Relaxed surfaces of Al3BS6 (P63)

Miller indices refer to the conventional cell with roughly a = 9.3 Å, c = 6.0 Å. A slab's termination, or an adsorbate's site, needn't be the most stable one. Unless it was free, the lattice is the bulk crystal's, which may come from another functional.

A (0001) slab (24 Al, 8 B and 48 S atoms), relaxed in r2SCAN with the first 20 atoms held:
80
Lattice="9.3705 0 0 0 16.2301 0 0 0 26.0279" pbc="T T F"
S 2.04 0.719 13.014
S 7.728 1.407 13.014
S 4.288 5.989 13.014
S 6.725 8.834 13.014
S 3.043 9.522 13.014
S 8.974 14.104 13.014
S 1.229 4.083 13.055
S 7.607 5.009 13.055
B 0 5.41 13.124
S 0.535 7.138 13.055
S 5.914 12.198 13.055
S 2.922 13.124 13.055
B 4.685 13.525 13.124
S 5.22 15.253 13.055
Al 0.393 2.156 13.737
Al 6.356 6.697 13.737
Al 2.622 7.378 13.737
Al 5.078 10.271 13.737
Al 1.67 14.812 13.737
Al 7.307 15.493 13.737
S 1.233 0.458 6.686
S 6.398 5.14 6.783
S 5.158 11.588 6.872
S 2.09 12.772 6.913
S 0.11 3.946 7.044
B 8.175 5.168 7.076
S 2.414 9.078 7.13
B 3.878 12.811 7.12
S 6.903 1.206 7.173
S 8.684 6.996 7.3
S 4.336 14.675 7.448
Al 9.041 1.76 7.594
Al 6.302 7.269 7.599
Al 4.61 9.458 7.619
Al 2.029 14.902 7.644
Al 1.067 7.974 8.428
Al 5.821 16.076 8.46
S 4.098 1.031 9.782
S 8.758 9.168 9.814
S 0.316 2.035 9.926
S 3.403 4.041 9.884
S 4.995 10.117 9.943
S 8.101 12.18 9.882
B 4.681 2.781 10.011
S 6.253 6.663 9.971
B 9.361 10.903 10.036
S 1.618 14.754 9.985
S 6.403 3.167 10.231
S 2.389 7.335 10.236
S 1.725 11.245 10.213
S 7.149 15.487 10.236
Al 1.958 0.652 10.644
Al 7.685 1.411 10.74
Al 4.204 5.96 10.673
Al 6.618 8.748 10.697
Al 2.984 9.476 10.732
Al 8.921 14.078 10.677
S 0.34 2.128 16.02
S 6.362 6.745 16.03
S 2.678 7.306 16.043
S 5.05 10.402 15.992
S 1.712 14.736 16.005
S 7.248 15.356 16.007
S 3.586 3.881 16.676
Al 4.381 5.948 16.911
Al 6.444 8.86 16.935
Al 3.234 9.321 16.934
Al 1.691 0.578 17.011
Al 7.912 1.058 17.009
Al 9.072 14.354 17.002
B 4.642 2.474 17.156
S 8.641 9.148 17.214
S 6.454 2.72 17.335
B 0.005 10.822 17.279
S 1.821 11.022 17.265
S 8.298 12.293 17.414
S 3.872 0.848 17.462
S 9.351 16.153 18.491
S 4.784 8.664 18.617
S 4.494 6.646 19.043

A (0001) slab (12 Al, 4 B and 24 S atoms), relaxed in r2SCAN with the first 20 atoms held:
40
Lattice="9.3705 0 0 -4.6852 8.1151 0 0 0 23.724" pbc="T T F"
S 4.151 0.977 10.028
S 0.397 2.126 9.987
S 6.449 3.106 10.028
S 3.456 4.032 10.028
S -3.043 6.708 9.987
S 2.646 7.396 9.987
B 4.685 2.705 10.097
Al 2.064 0.737 10.71
Al 7.7 1.418 10.71
Al 4.292 5.959 10.71
S 2.04 0.719 13.014
S 7.728 1.407 13.014
S 4.288 5.989 13.014
S 1.229 4.083 13.055
S -1.763 5.009 13.055
B 0 5.41 13.124
S 0.535 7.138 13.055
Al 0.393 2.156 13.737
Al -3.015 6.697 13.737
Al 2.622 7.378 13.737
S 2.064 0.689 6.973
S 7.741 1.443 6.973
S 1.219 4.064 7.014
S -1.775 5.028 7.014
S 4.25 5.983 6.973
S 0.556 7.138 7.014
B 0 5.41 7.093
Al 0.407 2.039 7.64
Al -3.123 6.743 7.64
Al 2.715 7.448 7.64
S 0.304 2.244 16.031
S -2.894 6.73 16.031
S 2.59 7.257 16.031
Al 1.611 0.685 17.037
Al 7.971 1.053 17.037
Al 4.473 6.377 17.037
S 3.793 1.092 17.528
B 4.685 2.705 17.497
S 6.528 2.739 17.528
S 3.734 4.284 17.528

A (10-11) slab (36 Al, 12 B and 72 S atoms), relaxed in r2SCAN with the first 48 atoms held:
120
Lattice="11.156 0 0 3.2852 17.0081 0 0 0 28.4773" pbc="T T F"
S 9.191 2.006 11.334
S 5.256 10.51 11.334
S 2.705 2.606 11.812
S 9.926 11.11 11.812
S 5.38 7.063 12.382
S 10.509 8.083 12.366
S 12.6 15.567 12.382
S 6.573 16.587 12.366
B 2.293 1.061 12.661
B 9.514 9.565 12.661
Al 6.801 5.421 12.785
Al 2.866 13.925 12.785
S 11.167 4.73 12.919
S 7.232 13.235 12.919
S 6.099 3.26 13.035
S 13.319 11.764 13.035
Al 7.874 1.803 13.192
Al 3.938 10.307 13.192
B 3.936 6.984 13.47
B 11.157 15.488 13.47
S 0.775 0.948 13.639
S 7.995 9.452 13.639
S 2.867 8.432 13.654
S 10.087 16.936 13.654
Al 10.177 6.55 13.922
Al 6.242 15.054 13.922
S 3.45 5.405 14.208
S 10.67 13.909 14.208
Al 11.25 2.932 14.329
Al 7.314 11.436 14.329
S 8.075 5.984 14.62
S 4.139 14.488 14.62
S 9.121 2.411 15.031
S 5.185 10.915 15.031
S 11.43 7.1 15.775
S 7.495 15.604 15.775
Al 2.067 5.686 15.907
Al 9.287 14.19 15.907
Al 8.113 4.188 16.059
Al 4.178 12.692 16.059
S 1.321 3.526 16.186
S 8.541 12.03 16.186
S 5.99 4.126 16.665
S 13.211 12.63 16.665
S 1.445 0.079 17.234
S 6.573 1.099 17.219
S 8.665 8.583 17.234
S 2.638 9.603 17.219
S 14.053 15.024 7.413
S 3.077 2.032 7.54
S 2.177 5.718 7.515
S 9.314 14.218 7.45
S 10.119 10.489 7.72
S 7.052 6.634 7.767
S 7.914 3.284 7.963
B 5.691 7.531 8.132
S 3.924 11.786 8.054
S 10.784 1.074 8.171
S 4.218 8.323 8.182
B 13.232 16.479 8.176
B 7.816 14.268 8.433
S 6.537 15.538 8.401
B 11.85 5.74 8.514
S 10.56 7.025 8.46
Al 2.834 3.889 8.636
Al 4.105 0.541 8.739
Al 11.325 9.041 8.744
Al 9.98 12.483 8.665
Al 2.846 13.499 8.95
S 11.549 16.402 8.856
Al 8.776 1.524 9.031
Al 6.851 4.73 9.146
S 7.586 12.681 9.391
S 11.621 4.193 9.466
Al 3.89 10.195 9.49
S 4.684 4.553 9.928
S 11.875 13.054 9.89
S 5.693 0.905 10.18
S 1.821 9.421 10.26
S 8.152 5.544 10.918
S 4.163 14.07 10.884
Al 5.977 12.711 11.038
Al 9.937 4.105 11.08
Al 4.834 2.636 11.2
Al 12.041 11.269 11.23
B 12.833 11.087 17.395
B 5.624 2.567 17.531
Al 10.043 6.896 17.6
Al 6.173 15.469 17.657
S 10.501 14.684 17.797
S 9.342 4.773 17.908
S 3.175 6.131 17.931
S 5.435 13.293 17.89
Al 7.206 11.842 18.03
Al 11.16 3.354 18.064
B 7.197 8.53 18.299
S 6.094 9.956 18.416
S 11.295 10.934 18.428
B 0.114 0.064 18.47
S 10.143 1.484 18.599
S 4.175 2.293 18.596
Al 9.584 16.582 18.855
Al 12.611 9.151 19.026
Al 3.365 4.172 19.225
S 6.716 7.038 19.23
Al 10.566 12.984 19.35
S 11.144 7.471 19.523
S 3.146 15.592 19.489
S 7.443 15.933 19.477
Al 4.578 7.195 19.684
S 1.179 4.083 19.893
S 8.447 12.327 19.876
Al 1.898 6.315 20.01
Al 12.267 15.488 20.331
S 2.895 8.449 20.618
S 10.745 16.996 20.67
Al 7.262 14.085 20.834
S 3.93 5.446 20.997
S 11.847 13.454 21.028
S 6.016 13.847 22.408

A (10-12) slab (24 Al, 8 B and 48 S atoms), relaxed in r2SCAN with the first 30 atoms held:
80
Lattice="9.3705 0 0 0 17.3224 0 0 0 25.1355" pbc="T T F"
S 7.607 7.623 10.54
B 0 8.022 10.464
Al 6.356 9.442 10.589
Al 8.977 0.09 10.847
S 1.229 6.755 10.864
S 8.142 15.368 10.882
S 1.763 14.501 11.205
B 0 14.149 11.41
S 5.082 13.568 11.509
S 7.728 4.233 11.76
S 8.836 12.507 11.949
S 2.04 3.589 12.001
Al 0.393 5.188 12.176
Al 3.015 13.158 12.434
S 2.646 10.902 12.503
S 5.22 2.014 12.632
S 6.328 10.258 12.744
Al 6.749 12.52 12.672
S 8.974 0.923 12.995
Al 7.307 2.477 13.187
B 4.685 0.419 13.3
S 2.922 0.02 13.376
Al 1.67 1.839 13.425
S 3.456 7.765 13.718
Al 4.292 9.809 13.683
S 5.914 16.474 13.7
S 6.449 6.897 14.041
B 4.685 6.546 14.246
S 0.397 5.965 14.345
S 3.043 13.952 14.596
S 5.409 8.493 6.694
S 8.783 16.44 6.904
S 5.02 17.319 7.057
S 2.718 15.106 7.371
B 4.42 15.708 7.555
S 3.206 5.634 8.017
Al 1.247 16.597 8.034
Al 4.991 6.883 8.132
S 5.783 14.581 8.102
Al 6.971 16.896 8.072
Al 4.862 9.955 8.209
S 6.15 4.837 8.423
B 4.351 4.333 8.528
S 0.269 3.736 8.554
S 3.298 11.581 8.67
S 3.937 2.686 9.037
S 6.667 11.112 9.044
Al 5.132 12.798 9.402
Al 7.76 3.442 9.619
S 0.544 9.585 9.679
S 7.224 1.12 9.758
Al 1.841 2.836 9.816
S 1.628 0.446 9.903
S 4.325 8.528 10.025
Al 2.562 10.101 10.372
S 4.169 4.904 14.737
S 6.652 13.386 14.824
Al 4.92 15.141 15.159
S 7.45 3.197 15.348
Al 7.693 5.539 15.361
S 1.747 2.697 15.499
Al 2.106 4.959 15.583
S 0.516 11.804 15.664
S 4.248 10.603 15.799
Al 6.282 11.516 15.953
Al 2.638 12.28 16.166
S 9.319 17.065 16.159
Al 9.152 1.954 16.416
B 9.336 10.356 16.602
S 7.547 10.054 16.904
S 4.564 16.197 17.028
S 1.155 9.155 17.237
S 7.723 6.325 17.414
Al 0.385 7.066 17.36
S 2.066 5.733 17.628
B 0.444 0.061 17.889
Al 2.86 15.139 17.891
S 3.213 12.974 18.146
S 0.059 1.702 18.588
S 1.204 16.078 18.952

A (0001) slab (48 Al, 16 B and 96 S atoms), relaxed in r2SCAN with the first 40 atoms held:
160
Lattice="18.7409 0 0 -9.3705 16.2301 0 0 0 26.0279" pbc="T T F"
S 2.04 0.719 13.014
S 11.41 0.719 13.014
S 7.728 1.407 13.014
S 17.098 1.407 13.014
S 4.288 5.989 13.014
S 13.659 5.989 13.014
S -2.646 8.834 13.014
S 6.725 8.834 13.014
S 3.043 9.522 13.014
S 12.413 9.522 13.014
S -0.397 14.104 13.014
S 8.974 14.104 13.014
S 1.229 4.083 13.055
S 10.599 4.083 13.055
S -1.763 5.009 13.055
S 7.607 5.009 13.055
B 0 5.41 13.124
B 9.37 5.41 13.124
S 0.535 7.138 13.055
S 9.905 7.138 13.055
S -3.456 12.198 13.055
S 5.914 12.198 13.055
S -6.449 13.124 13.055
S 2.922 13.124 13.055
B -4.685 13.525 13.124
B 4.685 13.525 13.124
S -4.151 15.253 13.055
S 5.22 15.253 13.055
Al 0.393 2.156 13.737
Al 9.764 2.156 13.737
Al -3.015 6.697 13.737
Al 6.356 6.697 13.737
Al 2.622 7.378 13.737
Al 11.992 7.378 13.737
Al -4.292 10.271 13.737
Al 5.078 10.271 13.737
Al -7.7 14.812 13.737
Al 1.67 14.812 13.737
Al -2.064 15.493 13.737
Al 7.307 15.493 13.737
S 1.201 4.173 5.606
S -6.357 13.103 5.606
S 5.156 15.184 5.606
S 2.103 0.765 5.92
S 17.027 1.439 5.92
S 8.981 14.026 5.92
Al 0.394 2.26 6.274
Al -7.61 14.759 6.274
Al 7.216 15.441 6.274
S -1.713 4.858 6.43
S 6.02 12.318 6.43
S -4.307 15.284 6.43
S 10.661 0.353 6.693
B 0.066 5.136 6.688
S 4.346 6.821 6.693
S 13.105 9.056 6.693
B -4.956 13.605 6.688
B 4.89 13.72 6.688
S 10.404 3.913 6.939
S 7.557 5.264 6.939
S 10.15 7.053 6.939
B 9.37 5.41 7.033
S 7.245 1.814 7.307
S 13.547 5.367 7.307
S 7.319 9.049 7.307
Al 9.451 2.017 7.595
Al 6.391 7.037 7.595
Al 12.269 7.177 7.595
S 0.618 6.336 7.887
S -4.193 12.527 7.887
S 3.575 13.597 7.887
Al 6.213 0.073 8.037
Al 15.571 5.344 8.037
Al 6.327 10.813 8.037
Al 2.829 6.284 8.1
Al -5.342 10.638 8.1
Al 2.514 15.538 8.1
Al 2.1 0.769 8.208
Al 17.025 1.434 8.208
Al 8.987 14.027 8.208
S 0.392 2.213 8.65
S -7.65 14.784 8.65
S 7.258 15.463 8.65
S 4.15 1.239 9.088
S 15.593 2.974 9.088
S 8.369 12.017 9.088
S 13.237 0.79 9.666
B 13.897 2.531 9.654
B 4.614 2.93 9.654
S 3.436 4.372 9.666
B 9.601 10.769 9.654
S 11.438 11.068 9.666
S 9.643 2.201 10.002
S 6.455 6.779 10.002
S 12.013 7.25 10.002
S -0.506 9.075 9.951
B 0 10.82 10.041
S 1.765 11.255 9.951
S -1.259 12.131 9.951
S -2.963 6.458 10.063
S 2.76 7.486 10.125
S -4.268 10.097 10.125
S 5.259 10.435 10.063
S 1.507 14.878 10.125
S -2.296 15.567 10.063
S 6.155 3.212 10.473
S 12.882 3.724 10.473
S 9.075 9.294 10.473
Al -2.57 8.704 10.648
Al 3.118 9.653 10.648
Al -0.548 14.104 10.648
Al 7.614 1.475 10.675
Al 13.657 5.856 10.675
Al 6.841 8.899 10.675
Al 11.207 0.778 10.753
Al 4.44 6.136 10.753
Al 12.464 9.317 10.753
Al 2.19 0.824 15.473
Al 16.932 1.485 15.473
Al 8.989 13.921 15.473
S 0.368 2.138 15.992
S 9.725 2.246 16.003
S -2.959 6.749 16.022
S 6.453 6.685 16.003
S 2.577 7.28 16.006
S 11.933 7.299 16.003
S 5.006 10.293 16.022
S -4.354 10.358 16.006
S -7.703 14.843 15.992
S 1.777 14.822 16.006
S -2.046 15.419 16.022
S 7.335 15.48 15.992
S 4.19 1.079 16.401
S 15.712 3.089 16.401
S 8.21 12.062 16.401
Al 11.099 0.703 16.942
B 4.833 2.708 16.935
B 13.979 2.831 16.935
Al 4.43 6.266 16.942
Al 12.582 9.261 16.942
B 9.299 10.691 16.935
Al 7.969 1.14 17
S 13.297 1.135 17.02
S 3.705 4.147 17.02
Al 13.769 6.331 17
Al -3.001 8.832 17.022
Al 6.374 8.759 17
Al 3.223 9.215 17.022
S 11.11 10.948 17.02
Al -0.221 14.414 17.022
S -0.82 9.179 17.441
B 0 10.82 17.412
S 1.831 10.93 17.441
S -1.011 12.35 17.441
S 6.557 2.809 17.522
S 13.029 4.274 17.522
S 8.525 9.147 17.522
S 9.436 0.026 18.474
S 4.675 8.046 18.474
S 14.001 8.159 18.474
